Relaxed structures from a DFT study of these cases:
- tricarbonyl(trimethylenemethane)ruthenium adsorbed on a full inhibitor layer of butanal (bound by butanal → C4H7O* + ½ H2; 5.6 per nm²) on bare TiN(100)
- the reaction Ru(tmm)(CO)3 → Ru(tmm)(CO)2* + CO* (Ru(tmm)(CO)3 = tricarbonyl(trimethylenemethane)ruthenium) at a full inhibitor layer of butanal (bound by butanal → C4H7O* + ½ H2; 5.6 per nm²) on bare TiN(100)
- the reaction [C4H7O]* + Ru(tmm)(CO)3 → [C4H7O]Ru(tmm)(CO)2* + CO (Ru(tmm)(CO)3 = tricarbonyl(trimethylenemethane)ruthenium) at a full inhibitor layer of butanal (bound by butanal → C4H7O* + ½ H2; 5.6 per nm²) on bare TiN(100)
- tricarbonyl(trimethylenemethane)ruthenium adsorbed on a full inhibitor layer of butanal (bound by butanal → C4H7O* + ½ H2; 5.6 per nm²), less one molecule per cell, on bare TiN(100)
- the reaction [C4H7O]* + Ru(tmm)(CO)3 → [C4H7O]Ru(tmm)(CO)2* + CO (Ru(tmm)(CO)3 = tricarbonyl(trimethylenemethane)ruthenium) at a full inhibitor layer of butanal (bound by butanal → C4H7O* + ½ H2; 5.6 per nm²), less one molecule per cell, on bare TiN(100)
- the reaction Ru(tmm)(CO)3 → Ru(tmm)(CO)2* + CO* (Ru(tmm)(CO)3 = tricarbonyl(trimethylenemethane)ruthenium) at a full inhibitor layer of butanal (bound by butanal → C4H7O* + ½ H2; 5.6 per nm²), less one molecule per cell, on bare TiN(100)

They can include metastable forms and reference structures, such as a clean host or a free molecule. Learned potentials proposed many of the starting structures, and made any amorphous part.

A slab (C47H76N80O13RuTi80), relaxed in r2SCAN+rVV10 with the first 80 atoms held:
297
Lattice="13.3585 0 0 0 13.3585 0 0 0 30" pbc="T T F"
N 0 0 6
N 6.679 0 6
Ti 4.676 0.668 6
Ti 11.355 0.668 6
N 2.672 1.336 6
N 9.351 1.336 6
Ti 0.668 2.004 6
Ti 7.347 2.004 6
N 5.343 2.672 6
N 12.023 2.672 6
Ti 3.34 3.34 6
Ti 10.019 3.34 6
N 1.336 4.008 6
N 8.015 4.008 6
Ti 6.011 4.676 6
Ti 12.691 4.676 6
N 4.008 5.343 6
N 10.687 5.343 6
Ti 2.004 6.011 6
Ti 8.683 6.011 6
N 0 6.679 6
N 6.679 6.679 6
Ti 4.676 7.347 6
Ti 11.355 7.347 6
N 2.672 8.015 6
N 9.351 8.015 6
Ti 0.668 8.683 6
Ti 7.347 8.683 6
N 5.343 9.351 6
N 12.023 9.351 6
Ti 3.34 10.019 6
Ti 10.019 10.019 6
N 1.336 10.687 6
N 8.015 10.687 6
Ti 6.011 11.355 6
Ti 12.691 11.355 6
N 4.008 12.023 6
N 10.687 12.023 6
Ti 2.004 12.691 6
Ti 8.683 12.691 6
Ti 0 0 8.112
Ti 6.679 0 8.112
N 4.676 0.668 8.112
N 11.355 0.668 8.112
Ti 2.672 1.336 8.112
Ti 9.351 1.336 8.112
N 0.668 2.004 8.112
N 7.347 2.004 8.112
Ti 5.343 2.672 8.112
Ti 12.023 2.672 8.112
N 3.34 3.34 8.112
N 10.019 3.34 8.112
Ti 1.336 4.008 8.112
Ti 8.015 4.008 8.112
N 6.011 4.676 8.112
N 12.691 4.676 8.112
Ti 4.008 5.343 8.112
Ti 10.687 5.343 8.112
N 2.004 6.011 8.112
N 8.683 6.011 8.112
Ti 0 6.679 8.112
Ti 6.679 6.679 8.112
N 4.676 7.347 8.112
N 11.355 7.347 8.112
Ti 2.672 8.015 8.112
Ti 9.351 8.015 8.112
N 0.668 8.683 8.112
N 7.347 8.683 8.112
Ti 5.343 9.351 8.112
Ti 12.023 9.351 8.112
N 3.34 10.019 8.112
N 10.019 10.019 8.112
Ti 1.336 10.687 8.112
Ti 8.015 10.687 8.112
N 6.011 11.355 8.112
N 12.691 11.355 8.112
Ti 4.008 12.023 8.112
Ti 10.687 12.023 8.112
N 2.004 12.691 8.112
N 8.683 12.691 8.112
Ti 4.642 0.638 10.211
Ti 11.358 0.667 10.224
N 9.354 1.333 10.246
Ti 0.682 1.964 10.234
Ti 7.369 2.021 10.199
N 5.343 2.663 10.219
N 12.029 2.678 10.24
Ti 3.347 3.362 10.223
Ti 10.005 3.355 10.213
N 1.327 4 10.244
Ti 6.005 4.681 10.206
Ti 12.678 4.717 10.218
Ti 2.012 6.008 10.225
Ti 8.723 6.018 10.222
N 6.691 6.688 10.237
Ti 4.673 7.353 10.213
Ti 11.359 7.353 10.246
N 2.662 8.026 10.241
Ti 0.631 8.686 10.241
Ti 7.354 8.714 10.23
Ti 3.346 10.047 10.239
Ti 10.021 9.987 10.235
N 1.336 10.679 10.213
Ti 6.006 11.314 10.218
Ti 12.708 11.36 10.25
N 10.685 12.015 10.24
Ti 8.677 12.67 10.218
N 6.673 13.353 10.231
N 2.673 1.337 10.251
N 8.012 4.021 10.255
N 4.009 5.349 10.258
N 10.694 5.351 10.274
N 0.003 6.683 10.27
N 9.352 8.012 10.276
N 5.344 9.344 10.264
N 12.018 9.356 10.28
N 8.019 10.686 10.27
N 4.002 12.02 10.274
Ti 1.979 12.685 10.26
N 13.353 13.356 10.28
Ti 6.681 0.005 12.196
Ti 5.343 2.678 12.194
Ti 12.037 2.656 12.215
Ti 1.362 4.009 12.223
Ti 6.663 6.68 12.205
Ti 2.682 7.993 12.217
Ti 10.681 12.045 12.224
N 4.702 0.674 12.271
N 11.332 0.682 12.338
Ti 2.676 1.304 12.313
Ti 9.32 1.352 12.319
N 7.319 1.989 12.268
N 3.348 3.339 12.338
N 10.035 3.339 12.268
N 6.026 4.676 12.289
N 12.718 4.653 12.305
N 2.033 6 12.32
N 8.667 6.002 12.303
N 4.672 7.34 12.299
N 11.367 7.347 12.314
N 0.666 8.673 12.3
N 7.337 8.673 12.304
N 3.351 10.013 12.3
N 10.011 10.024 12.324
Ti 1.328 10.709 12.294
N 6.008 11.363 12.325
N 12.67 11.369 12.324
N 1.983 12.705 12.327
N 8.679 12.712 12.316
N 0.668 2.008 12.375
Ti 7.996 4.026 12.42
Ti 4.023 5.349 12.543
Ti 10.706 5.319 12.54
Ti 0.006 6.69 12.543
Ti 8.017 10.688 12.537
Ti 4.032 12.018 12.474
Ti 13.315 0.005 12.596
Ti 9.345 8.005 12.554
Ti 5.322 9.332 12.582
Ti 12.018 9.362 12.583
O 8.098 3.712 14.318
O 10.845 5.221 14.353
O 4.328 5.277 14.393
O 0.248 6.659 14.362
O 9.217 7.857 14.376
O 5.216 9.264 14.379
O 11.974 9.427 14.406
C 1.691 10.378 14.417
O 7.993 10.857 14.384
O 3.889 12.334 14.369
O 13.103 13.307 14.452
H 5.341 3.492 14.569
H 4.663 1.425 14.695
C 8.97 2.816 14.705
H 7.776 1.068 14.758
C 8.788 1.467 14.81
H 6.342 11.974 14.881
C 3.174 13.348 14.853
C 3.618 1.267 14.953
H 9.954 3.218 14.954
H 2.914 3.274 14.998
H 7.842 6.45 14.981
C 5.091 4.433 15.082
H 1.259 5.044 15.137
H 2.171 13.089 15.2
H 10.82 0.96 15.258
H 0.869 1.81 15.341
C 1.063 6.114 15.268
C 8.636 7.124 15.325
C 7.271 11.54 15.271
H 9.709 12.964 15.348
O 2.034 10.059 15.449
C 9.811 0.673 15.569
C 11.385 5.345 15.56
C 11.4 9.527 15.603
H 10.34 9.788 15.583
H 13.275 11.587 15.555
C 13.079 12.658 15.61
C 2.931 2.395 15.653
C 5.22 9.447 15.698
H 11.764 3.306 15.943
H 11.467 6.374 15.91
H 4.849 10.423 16.009
C 1.537 2.107 16.152
H 6.034 7.592 16.196
C 11.818 4.327 16.319
C 5.554 4.58 16.325
C 1.623 6.778 16.283
H 1.41 7.836 16.393
H 6.138 2.541 16.533
H 3.566 2.696 16.494
H 1.119 2.992 16.63
C 9.008 7.119 16.611
C 5.682 8.548 16.572
C 7.571 11.674 16.568
H 13.112 9.025 16.673
C 12.067 9.315 16.746
H 12.608 0.936 16.84
C 12.848 13.236 16.801
H 1.546 1.303 16.888
H 7.405 3.678 16.919
H 5.314 5.485 16.873
H 9.832 7.757 16.909
C 6.328 3.504 17.022
H 2.723 5.106 16.998
H 8.475 11.204 16.953
C 9.63 0.925 17.063
H 3.544 6.648 17.133
H 6.577 0.1 17.249
H 8.587 0.792 17.349
H 9.902 1.957 17.301
C 2.568 6.16 17.253
H 7.376 6.006 17.389
H 5.647 12.009 17.438
H 8.914 5.193 17.497
C 6.669 12.4 17.525
C 8.43 6.174 17.617
H 10.24 0.257 17.665
H 0.086 4.223 17.694
C 12.397 4.546 17.676
H 12.426 5.619 17.873
H 3.422 10.168 17.95
H 13.275 11.486 17.915
C 5.923 8.886 18.002
H 1.614 9.867 18.006
O 4.096 0.736 18.131
H 7.013 8.951 18.14
C 11.472 9.386 18.115
H 10.383 9.49 18.051
C 13.094 12.545 18.095
H 5.548 9.894 18.201
C 5.979 3.417 18.505
H 11.466 7.257 18.522
C 2.498 10.25 18.506
H 0.709 13.029 18.463
C 3.308 0.027 18.583
H 11.653 2.741 18.629
H 11.822 10.28 18.639
H 4.911 3.244 18.653
C 2.136 6.299 18.713
C 11.651 3.821 18.795
H 10.609 4.143 18.849
H 5.665 6.885 18.813
H 1.195 5.781 18.903
H 11.105 12.336 18.93
H 6.521 2.602 18.991
H 6.24 4.347 19.016
H 1.996 7.35 18.979
H 4.256 7.93 19
C 5.344 7.909 19.02
H 12.94 8.073 19.021
C 11.853 8.175 18.963
C 7.126 12.301 18.974
C 8.594 6.607 19.07
H 8.127 12.722 19.099
H 8.214 7.615 19.239
C 12.068 12.772 19.198
H 7.167 11.26 19.302
H 11.917 0.48 19.376
H 2.892 5.886 19.384
H 9.643 6.595 19.367
Ru 2.128 12.243 19.502
H 6.45 12.843 19.638
H 8.058 5.931 19.739
H 12.119 4.009 19.764
C 2.522 10.257 19.929
H 5.668 8.159 20.033
H 11.464 8.257 19.979
H 4.568 11.015 19.993
H 0.374 10.07 20.132
H 12.402 12.321 20.132
C 3.607 11.029 20.493
C 1.277 10.46 20.588
C 1.801 0.138 20.87
H 3.642 11.163 21.568
H 1.262 10.563 21.666
O 1.642 0.852 21.756

A slab (C47H76N80O13RuTi80), relaxed in r2SCAN+rVV10 with the first 80 atoms held:
297
Lattice="13.3585 0 0 0 13.3585 0 0 0 30" pbc="T T F"
N 0 0 6
N 6.679 0 6
Ti 4.676 0.668 6
Ti 11.355 0.668 6
N 2.672 1.336 6
N 9.351 1.336 6
Ti 0.668 2.004 6
Ti 7.347 2.004 6
N 5.343 2.672 6
N 12.023 2.672 6
Ti 3.34 3.34 6
Ti 10.019 3.34 6
N 1.336 4.008 6
N 8.015 4.008 6
Ti 6.011 4.676 6
Ti 12.691 4.676 6
N 4.008 5.343 6
N 10.687 5.343 6
Ti 2.004 6.011 6
Ti 8.683 6.011 6
N 0 6.679 6
N 6.679 6.679 6
Ti 4.676 7.347 6
Ti 11.355 7.347 6
N 2.672 8.015 6
N 9.351 8.015 6
Ti 0.668 8.683 6
Ti 7.347 8.683 6
N 5.343 9.351 6
N 12.023 9.351 6
Ti 3.34 10.019 6
Ti 10.019 10.019 6
N 1.336 10.687 6
N 8.015 10.687 6
Ti 6.011 11.355 6
Ti 12.691 11.355 6
N 4.008 12.023 6
N 10.687 12.023 6
Ti 2.004 12.691 6
Ti 8.683 12.691 6
Ti 0 0 8.112
Ti 6.679 0 8.112
N 4.676 0.668 8.112
N 11.355 0.668 8.112
Ti 2.672 1.336 8.112
Ti 9.351 1.336 8.112
N 0.668 2.004 8.112
N 7.347 2.004 8.112
Ti 5.343 2.672 8.112
Ti 12.023 2.672 8.112
N 3.34 3.34 8.112
N 10.019 3.34 8.112
Ti 1.336 4.008 8.112
Ti 8.015 4.008 8.112
N 6.011 4.676 8.112
N 12.691 4.676 8.112
Ti 4.008 5.343 8.112
Ti 10.687 5.343 8.112
N 2.004 6.011 8.112
N 8.683 6.011 8.112
Ti 0 6.679 8.112
Ti 6.679 6.679 8.112
N 4.676 7.347 8.112
N 11.355 7.347 8.112
Ti 2.672 8.015 8.112
Ti 9.351 8.015 8.112
N 0.668 8.683 8.112
N 7.347 8.683 8.112
Ti 5.343 9.351 8.112
Ti 12.023 9.351 8.112
N 3.34 10.019 8.112
N 10.019 10.019 8.112
Ti 1.336 10.687 8.112
Ti 8.015 10.687 8.112
N 6.011 11.355 8.112
N 12.691 11.355 8.112
Ti 4.008 12.023 8.112
Ti 10.687 12.023 8.112
N 2.004 12.691 8.112
N 8.683 12.691 8.112
Ti 4.645 0.641 10.212
Ti 11.359 0.666 10.223
N 2.674 1.339 10.247
N 9.354 1.332 10.244
Ti 0.682 1.972 10.233
Ti 7.368 2.025 10.198
N 5.342 2.666 10.223
N 12.026 2.679 10.238
Ti 3.344 3.367 10.221
Ti 10.001 3.357 10.214
N 1.326 4.002 10.248
Ti 6.01 4.679 10.217
Ti 12.679 4.718 10.226
Ti 2.007 6.006 10.23
Ti 8.719 6.01 10.225
N 6.693 6.686 10.24
Ti 4.675 7.352 10.214
N 2.664 8.025 10.24
Ti 0.631 8.679 10.239
Ti 7.366 8.71 10.226
Ti 3.345 10.046 10.233
Ti 10.025 9.987 10.236
N 1.337 10.676 10.217
Ti 6.007 11.319 10.212
Ti 12.709 11.355 10.244
N 10.687 12.013 10.239
Ti 1.985 12.682 10.245
Ti 8.677 12.667 10.215
N 6.674 13.355 10.23
N 8.011 4.018 10.266
N 4.01 5.35 10.26
N 10.692 5.348 10.274
N 0.001 6.682 10.277
Ti 11.355 7.349 10.252
N 9.354 8.01 10.277
N 5.346 9.344 10.258
N 12.019 9.352 10.279
N 8.021 10.685 10.269
N 4.004 12.02 10.269
N 13.356 13.355 10.266
Ti 6.674 0.005 12.197
Ti 5.342 2.682 12.199
Ti 12.027 2.655 12.209
Ti 1.363 4.002 12.243
Ti 6.672 6.672 12.207
Ti 2.682 8.008 12.214
Ti 10.69 12.048 12.223
N 4.7 0.682 12.28
N 11.339 0.68 12.343
Ti 2.681 1.317 12.302
Ti 9.314 1.337 12.298
N 0.668 2.01 12.349
N 7.319 1.987 12.264
N 3.349 3.338 12.328
N 10.031 3.327 12.27
N 6.021 4.673 12.329
N 12.706 4.653 12.321
N 2.024 6.008 12.332
N 8.665 5.992 12.31
N 4.678 7.349 12.29
N 11.359 7.345 12.317
N 0.673 8.676 12.31
N 7.347 8.67 12.3
N 3.342 10.013 12.312
N 10.015 10.034 12.323
Ti 1.327 10.703 12.296
N 6.007 11.364 12.304
N 12.673 11.373 12.312
N 1.995 12.703 12.311
N 8.681 12.706 12.312
Ti 13.345 0.008 12.529
Ti 8.007 4.002 12.469
Ti 10.696 5.318 12.548
Ti 4.022 5.356 12.527
Ti 5.341 9.344 12.515
Ti 8.019 10.696 12.536
Ti 4.02 12.019 12.464
Ti 0.014 6.683 12.576
Ti 9.342 8.004 12.58
Ti 12.02 9.357 12.571
O 5.21 9.254 14.343
O 3.886 12.336 14.346
O 13.269 0.05 14.408
O 8.146 3.588 14.357
O 10.713 5.211 14.356
O 4.188 5.408 14.381
O 0.169 6.681 14.395
O 9.16 7.991 14.387
O 11.988 9.455 14.389
O 7.877 10.85 14.377
C 1.308 10.668 14.511
H 4.518 1.584 14.696
C 8.973 2.625 14.722
H 7.629 1.001 14.813
H 1.176 2.917 14.762
H 2.62 3.98 14.83
H 6.061 11.72 14.793
C 8.674 1.304 14.862
H 9.999 2.946 14.923
H 6.181 5.256 14.889
C 3.195 13.306 14.916
H 10.648 0.484 14.999
C 3.534 1.26 15.029
H 12.445 1.86 14.951
H 3.723 7.993 15.008
H 7.258 8.251 15.12
H 9.354 12.669 15.15
C 7.027 11.449 15.22
C 12.941 0.949 15.323
C 5.159 5.196 15.277
C 4.358 8.845 15.285
C 9.659 0.321 15.433
C 1.981 3.305 15.398
H 1.946 6.309 15.353
C 8.302 8.112 15.407
H 10.391 10.276 15.38
H 2.252 12.996 15.368
C 0.885 6.526 15.51
C 11.382 9.835 15.514
C 11.124 5.015 15.603
O 1.294 10.683 15.64
H 12.177 4.742 15.699
C 2.788 2.15 15.984
H 1.515 3.896 16.19
H 9.299 5.449 16.508
C 4.289 9.389 16.504
C 7.288 11.715 16.505
C 13.187 0.833 16.634
H 2.119 1.522 16.576
C 4.96 4.887 16.563
H 6.395 2.531 16.722
H 3.521 2.568 16.68
C 10.332 5.156 16.673
C 0.341 6.574 16.733
C 8.682 8.127 16.69
C 11.921 9.66 16.727
H 4.968 10.204 16.734
H 12.638 6.797 16.798
H 12.894 9.181 16.796
H 3.946 4.803 16.945
H 9.739 8.015 16.911
H 8.239 11.403 16.928
H 5.359 12.533 16.882
C 9.782 0.42 16.951
H 7.027 4.927 17.033
H 0.324 13.288 16.982
H 2.611 8.248 17.11
H 10.195 1.393 17.221
H 12.103 2.561 17.265
H 10.45 13.004 17.336
H 8.812 0.323 17.439
C 6.338 12.483 17.369
H 6.676 0.167 17.456
C 6.099 4.542 17.468
H 6.706 8.253 17.457
C 12.928 1.93 17.616
C 3.358 8.907 17.561
H 0.444 2.591 17.674
C 6.237 3.031 17.682
C 7.734 8.351 17.82
H 10.287 10.527 17.776
H 2.136 6.247 17.854
C 1.053 6.264 18.007
H 2.81 9.761 17.977
C 11.255 10.064 17.997
O 2.95 12.403 17.999
H 5.34 2.61 18.141
H 11.862 4.718 18.088
C 10.812 5.027 18.08
H 7.827 9.389 18.169
H 7.087 2.798 18.328
H 0.787 5.245 18.33
H 4.584 7.281 18.311
H 12.331 11.924 18.27
H 5.97 5.033 18.439
H 10.009 3.056 18.53
H 10.785 6.019 18.554
H 11.035 9.172 18.601
H 7.893 6.38 18.715
C 4.086 8.176 18.693
H 5.79 10.905 18.766
C 12.119 11.012 18.83
C 6.202 11.916 18.781
C 2.43 13.078 18.773
C 9.972 4.072 18.927
H 8.925 4.38 18.934
H 0.973 8.249 18.889
C 12.635 1.429 19.023
C 7.98 7.426 19.008
H 11.664 0.934 19.101
C 0.676 7.227 19.132
H 4.852 8.813 19.143
H 13.078 10.55 19.078
H 13.321 0.567 19.273
O 2.9 3.405 19.306
H 12.952 7.224 19.285
H 7.177 11.869 19.275
H 8.984 7.575 19.416
H 5.546 12.542 19.39
H 3.395 7.875 19.483
C 2.406 2.406 19.598
H 12.677 2.221 19.768
H 7.263 7.613 19.811
H 11.624 11.286 19.765
H 10.321 4.049 19.962
H 1.15 6.946 20.074
Ru 1.685 0.754 20.163
H 1.599 11.476 21.29
C 1.07 12.4 21.484
H 3.7 12.724 21.463
H 13.354 12.32 21.603
C 3.126 0.261 21.672
H 3.699 1.107 22.032
C 1.759 0.112 22.123
C 1.066 1.35 22.246
H 13.35 1.337 22.389
H 1.593 2.208 22.642

A slab (C40H70N80O10Ti80), relaxed in r2SCAN+rVV10 with the first 80 atoms held:
280
Lattice="13.3585 0 0 0 13.3585 0 0 0 27.5" pbc="T T F"
N 0 0 6
N 6.679 0 6
Ti 4.676 0.668 6
Ti 11.355 0.668 6
N 2.672 1.336 6
N 9.351 1.336 6
Ti 0.668 2.004 6
Ti 7.347 2.004 6
N 5.343 2.672 6
N 12.023 2.672 6
Ti 3.34 3.34 6
Ti 10.019 3.34 6
N 1.336 4.008 6
N 8.015 4.008 6
Ti 6.011 4.676 6
Ti 12.691 4.676 6
N 4.008 5.343 6
N 10.687 5.343 6
Ti 2.004 6.011 6
Ti 8.683 6.011 6
N 0 6.679 6
N 6.679 6.679 6
Ti 4.676 7.347 6
Ti 11.355 7.347 6
N 2.672 8.015 6
N 9.351 8.015 6
Ti 0.668 8.683 6
Ti 7.347 8.683 6
N 5.343 9.351 6
N 12.023 9.351 6
Ti 3.34 10.019 6
Ti 10.019 10.019 6
N 1.336 10.687 6
N 8.015 10.687 6
Ti 6.011 11.355 6
Ti 12.691 11.355 6
N 4.008 12.023 6
N 10.687 12.023 6
Ti 2.004 12.691 6
Ti 8.683 12.691 6
Ti 0 0 8.112
Ti 6.679 0 8.112
N 4.676 0.668 8.112
N 11.355 0.668 8.112
Ti 2.672 1.336 8.112
Ti 9.351 1.336 8.112
N 0.668 2.004 8.112
N 7.347 2.004 8.112
Ti 5.343 2.672 8.112
Ti 12.023 2.672 8.112
N 3.34 3.34 8.112
N 10.019 3.34 8.112
Ti 1.336 4.008 8.112
Ti 8.015 4.008 8.112
N 6.011 4.676 8.112
N 12.691 4.676 8.112
Ti 4.008 5.343 8.112
Ti 10.687 5.343 8.112
N 2.004 6.011 8.112
N 8.683 6.011 8.112
Ti 0 6.679 8.112
Ti 6.679 6.679 8.112
N 4.676 7.347 8.112
N 11.355 7.347 8.112
Ti 2.672 8.015 8.112
Ti 9.351 8.015 8.112
N 0.668 8.683 8.112
N 7.347 8.683 8.112
Ti 5.343 9.351 8.112
Ti 12.023 9.351 8.112
N 3.34 10.019 8.112
N 10.019 10.019 8.112
Ti 1.336 10.687 8.112
Ti 8.015 10.687 8.112
N 6.011 11.355 8.112
N 12.691 11.355 8.112
Ti 4.008 12.023 8.112
Ti 10.687 12.023 8.112
N 2.004 12.691 8.112
N 8.683 12.691 8.112
Ti 4.649 0.638 10.214
Ti 11.362 0.666 10.225
N 2.675 1.342 10.247
N 9.354 1.333 10.245
Ti 0.676 1.97 10.234
Ti 7.367 2.025 10.199
N 5.341 2.665 10.225
N 12.026 2.681 10.239
Ti 3.343 3.36 10.224
Ti 10 3.356 10.215
N 1.326 4.001 10.249
Ti 6.01 4.679 10.218
Ti 12.68 4.723 10.226
Ti 2.011 6.004 10.229
Ti 8.72 6.009 10.225
N 6.693 6.685 10.24
Ti 4.675 7.346 10.214
N 2.664 8.025 10.236
Ti 0.62 8.655 10.215
Ti 7.359 8.712 10.226
Ti 3.376 10.038 10.21
Ti 10.026 9.986 10.236
N 1.337 10.677 10.242
Ti 6.008 11.324 10.212
Ti 12.685 11.367 10.224
N 10.683 12.014 10.239
Ti 1.992 12.706 10.225
Ti 8.683 12.667 10.219
N 6.677 13.355 10.23
N 8.011 4.018 10.266
N 4.01 5.346 10.261
N 10.692 5.348 10.274
N 0.001 6.68 10.28
Ti 11.352 7.35 10.251
N 9.352 8.011 10.278
N 5.349 9.343 10.262
N 12.018 9.353 10.273
N 8.022 10.686 10.269
N 4.005 12.02 10.264
N 13.356 13.357 10.262
Ti 6.674 0.003 12.199
Ti 5.342 2.681 12.202
Ti 12.03 2.653 12.21
Ti 1.362 4.003 12.241
Ti 6.672 6.671 12.207
Ti 2.677 8.014 12.208
Ti 1.331 10.702 12.213
Ti 10.688 12.05 12.225
N 4.697 0.68 12.288
N 11.343 0.679 12.345
Ti 2.679 1.315 12.292
Ti 9.313 1.34 12.3
N 7.319 1.986 12.265
N 3.346 3.335 12.335
N 10.031 3.327 12.271
N 6.021 4.673 12.33
N 12.707 4.655 12.323
N 2.023 6.009 12.331
N 8.665 5.992 12.31
N 4.676 7.348 12.288
N 11.361 7.349 12.317
N 0.685 8.7 12.312
N 7.344 8.671 12.304
N 3.319 10.016 12.311
N 10.018 10.036 12.32
N 6.006 11.363 12.303
N 12.698 11.371 12.307
N 1.987 12.684 12.307
N 8.682 12.706 12.314
N 0.668 2.007 12.351
Ti 8.007 4.002 12.469
Ti 10.696 5.32 12.549
Ti 4.018 5.356 12.524
Ti 5.343 9.341 12.512
Ti 8.019 10.695 12.536
Ti 4.015 12.01 12.465
Ti 13.35 0 12.556
Ti 0.012 6.683 12.573
Ti 9.347 8.008 12.574
Ti 12.033 9.367 12.569
O 5.187 9.259 14.341
O 3.883 12.279 14.34
O 13.28 0.048 14.424
O 8.147 3.59 14.358
O 10.717 5.217 14.355
O 4.182 5.412 14.382
O 0.172 6.685 14.391
O 9.173 7.996 14.384
O 12.015 9.489 14.373
O 7.881 10.848 14.377
H 4.511 1.492 14.732
C 8.978 2.628 14.718
H 7.638 0.999 14.805
H 1.247 2.85 14.805
H 6.061 11.704 14.803
C 8.683 1.305 14.853
H 10.003 2.951 14.92
H 2.697 3.893 14.9
H 6.184 5.318 14.865
H 10.66 0.492 14.985
H 12.482 1.856 15.005
H 3.655 8.051 15
C 3.195 13.22 14.963
C 3.543 1.166 15.106
H 7.272 8.235 15.125
H 9.37 12.669 15.126
C 7.033 11.442 15.224
C 5.168 5.226 15.263
H 1.95 6.267 15.327
C 4.318 8.882 15.277
C 9.671 0.321 15.416
C 12.965 0.934 15.364
C 8.321 8.112 15.407
H 2.26 12.877 15.417
C 2.039 3.23 15.461
C 0.897 6.508 15.497
C 11.449 9.81 15.535
H 10.406 10.127 15.465
C 11.134 5.021 15.601
H 12.185 4.742 15.692
C 2.819 2.065 16.066
H 1.559 3.829 16.239
H 9.315 5.469 16.509
C 4.265 9.43 16.495
C 7.302 11.711 16.506
C 4.997 4.903 16.55
C 13.207 0.798 16.674
H 2.138 1.452 16.658
H 6.458 2.568 16.731
C 10.347 5.169 16.673
C 0.367 6.568 16.726
C 8.706 8.14 16.688
H 13.117 9.365 16.707
C 12.086 9.715 16.707
H 4.98 10.214 16.722
H 3.561 2.475 16.758
H 12.671 6.817 16.804
C 9.793 0.413 16.935
H 3.988 4.785 16.939
H 9.765 8.041 16.908
H 8.26 11.409 16.922
H 5.366 12.501 16.9
H 7.071 4.974 16.98
H 0.326 13.242 17.018
H 2.555 8.344 17.123
H 10.225 1.375 17.21
H 12.206 2.582 17.258
H 10.445 12.983 17.318
H 8.82 0.332 17.42
C 6.155 4.59 17.441
C 6.347 12.456 17.386
H 6.671 0.143 17.486
H 6.732 8.225 17.465
C 3.332 8.976 17.564
C 12.954 1.892 17.665
C 6.309 3.085 17.683
H 0.51 2.49 17.786
H 2.174 6.261 17.829
C 7.759 8.357 17.82
H 10.422 10.37 17.857
C 1.091 6.245 17.99
H 2.819 9.842 18
C 11.441 10.003 18.021
H 11.874 4.718 18.087
C 10.826 5.035 18.079
H 5.421 2.665 18.161
H 7.825 9.401 18.153
H 7.168 2.87 18.323
H 0.849 5.215 18.293
H 4.521 7.308 18.277
H 6.043 5.102 18.404
H 12.305 11.958 18.362
H 10.018 3.066 18.523
H 10.804 6.026 18.556
H 11.339 9.065 18.587
H 7.98 6.405 18.745
C 4.058 8.214 18.678
H 5.86 10.836 18.753
C 6.229 11.862 18.788
C 9.979 4.082 18.921
H 8.933 4.394 18.922
H 0.946 8.212 18.906
C 12.232 10.997 18.869
H 11.593 0.866 19.028
C 8.037 7.458 19.021
H 13.248 10.636 19.044
C 12.539 1.407 19.051
C 0.697 7.175 19.136
H 4.853 8.822 19.116
H 12.977 7.125 19.309
H 7.204 11.844 19.282
H 9.039 7.642 19.42
H 5.55 12.448 19.41
H 13.295 0.735 19.465
H 3.374 7.93 19.48
H 12.431 2.249 19.738
H 7.32 7.637 19.825
H 11.76 11.158 19.841
H 10.323 4.056 19.957
H 1.197 6.899 20.066
